Relaxed surfaces of SrIr2O6 (P-31m)

Miller indices refer to the conventional cell with roughly a = 5.3 Å, c = 5.3 Å. A slab's termination, or an adsorbate's site, needn't be the most stable one. Unless it was free, the lattice is the bulk crystal's, which may come from another functional.

A (10-11) slab (12 Ir, 36 O and 6 Sr atoms), relaxed in RPBE:
54
Lattice="7.5407 0 0 3.8685 10.091 0 0 0 24.6911" pbc="T T F"
O 7.874 1.877 7.745
O 3.872 4.861 7.733
O 6.039 6.922 7.745
O 9.577 9.906 7.732
Ir 7.384 0.109 8.305
Ir 5.547 5.155 8.305
O 7.491 4.711 8.486
O 5.655 9.756 8.486
Sr 3.796 1.43 8.997
O 5.609 3.21 9.011
Sr 9.501 6.475 8.997
O 3.773 8.255 9.01
Ir 7.541 2.962 9.352
Ir 5.705 8.007 9.352
O 1.956 2.973 9.858
O 7.661 8.019 9.858
O 7.318 1.052 9.982
O 5.482 6.098 9.983
O 4.114 0.455 11.246
O 7.541 3.622 11.238
O 2.278 5.501 11.246
O 5.705 8.668 11.238
Ir 1.916 3.606 11.735
Ir 7.62 8.652 11.735
O 3.837 3.199 12.061
O 9.542 8.244 12.061
Sr 0 0 12.345
Sr 5.705 5.045 12.346
O 1.868 1.847 12.631
O 7.572 6.893 12.631
Ir 3.789 1.44 12.957
Ir 9.493 6.485 12.956
O 9.131 4.59 13.445
O 7.295 9.636 13.445
O 5.704 1.424 13.453
O 3.868 6.469 13.453
O 5.927 3.993 14.709
O 4.091 9.039 14.708
O 3.749 2.073 14.834
O 9.453 7.118 14.833
Ir 5.704 2.084 15.339
Ir 3.868 7.129 15.339
O 7.636 1.836 15.681
Sr 1.908 3.616 15.694
O 5.8 6.882 15.681
Sr 7.613 8.661 15.694
O 5.755 0.335 16.205
O 3.919 5.38 16.206
Ir 5.862 4.936 16.387
Ir 4.026 9.982 16.386
O 5.371 3.169 16.946
O 3.535 8.214 16.946
O 1.833 0.185 16.958
O 7.537 5.231 16.959

A (10-11) slab with O added as an adsorbate (12 Ir, 37 O and 6 Sr atoms, net moment 0.8 μB), relaxed in RPBE with the first 28 atoms held:
55
Lattice="7.5407 0 0 -3.6722 10.091 0 0 0 24.6911" pbc="T T F"
O 0.334 1.876 6.495
O 3.872 4.86 6.484
O -1.502 6.921 6.495
O 2.036 9.905 6.484
Ir 7.384 0.108 7.055
Ir 5.548 5.154 7.055
O -0.05 4.711 7.236
O -1.886 9.756 7.235
Sr 3.797 1.429 7.747
Sr 1.961 6.474 7.747
O 5.61 3.209 7.76
O 3.774 8.254 7.76
Ir 0 2.961 8.102
Ir -1.836 8.007 8.102
O 1.956 2.972 8.608
O 0.12 8.018 8.608
O -0.223 1.052 8.732
O -2.058 6.098 8.732
O 4.114 0.455 9.996
O 0 3.622 9.988
O 2.278 5.501 9.996
O -1.836 8.668 9.988
Ir 1.916 3.606 10.484
Ir 0.08 8.652 10.485
O 3.837 3.199 10.811
O 2.001 8.244 10.811
Sr 0 0 11.095
Sr -1.836 5.045 11.096
O 0.029 6.881 11.343
O 1.864 1.85 11.39
Ir 3.793 1.441 11.682
Ir 1.949 6.482 11.719
O 5.73 1.479 12.179
O 1.61 4.586 12.226
O 3.838 6.496 12.231
O -0.245 9.64 12.17
O 3.741 2.082 13.538
O 6.034 4.022 13.494
O 1.901 7.151 13.594
O 4.061 9.186 13.577
Ir 5.684 2.065 14.068
Ir 3.833 7.305 14.092
O -1.815 6.833 14.163
Sr 2.013 3.475 14.442
Sr -0.056 8.716 14.443
O 0.055 1.808 14.564
O 5.642 0.293 14.856
O 3.798 5.46 15.028
Ir 5.629 4.969 15.063
Ir 0.05 0.042 15.431
O 1.891 0.138 15.431
O 5.126 3.165 15.599
O 3.635 8.199 15.74
O -0.55 5.39 16.109
O 7.204 0.309 17.117

A (10-11) slab (12 Ir, 36 O and 6 Sr atoms, net moment 1.2 μB), relaxed in RPBE with the first 28 atoms held:
54
Lattice="7.5407 0 0 -3.6722 10.091 0 0 0 24.6911" pbc="T T F"
O 0.334 1.876 6.495
O 3.872 4.86 6.484
O -1.502 6.921 6.495
O 2.036 9.905 6.484
Ir 7.384 0.108 7.055
Ir 5.548 5.154 7.055
O -0.05 4.711 7.236
O -1.886 9.756 7.235
Sr 3.797 1.429 7.747
Sr 1.961 6.474 7.747
O 5.61 3.209 7.76
O 3.774 8.254 7.76
Ir 0 2.961 8.102
Ir -1.836 8.007 8.102
O 1.956 2.972 8.608
O 0.12 8.018 8.608
O -0.223 1.052 8.732
O -2.058 6.098 8.732
O 4.114 0.455 9.996
O 0 3.622 9.988
O 2.278 5.501 9.996
O -1.836 8.668 9.988
Ir 1.916 3.606 10.484
Ir 0.08 8.652 10.485
O 3.837 3.199 10.811
O 2.001 8.244 10.811
Sr 0 0 11.095
Sr -1.836 5.045 11.096
O 1.866 1.844 11.376
O 0.032 6.891 11.378
Ir 3.788 1.439 11.707
Ir 1.953 6.484 11.706
O 5.701 1.424 12.205
O 1.591 4.589 12.197
O 3.866 6.471 12.206
O -0.246 9.635 12.196
O 5.925 3.995 13.456
O 4.086 9.047 13.468
O 3.746 2.066 13.585
O 1.908 7.122 13.583
Ir 5.702 2.087 14.092
Ir 3.859 7.142 14.093
O 0.091 1.835 14.421
O -1.749 6.897 14.45
Sr 1.907 3.62 14.451
Sr 0.075 8.674 14.451
O 5.75 0.337 14.962
O 3.908 5.386 14.959
Ir -1.693 4.948 15.122
Ir -3.518 9.988 15.147
O 1.824 0.191 15.732
O 5.357 3.17 15.689
O -0.008 5.206 15.697
O 3.52 8.222 15.705
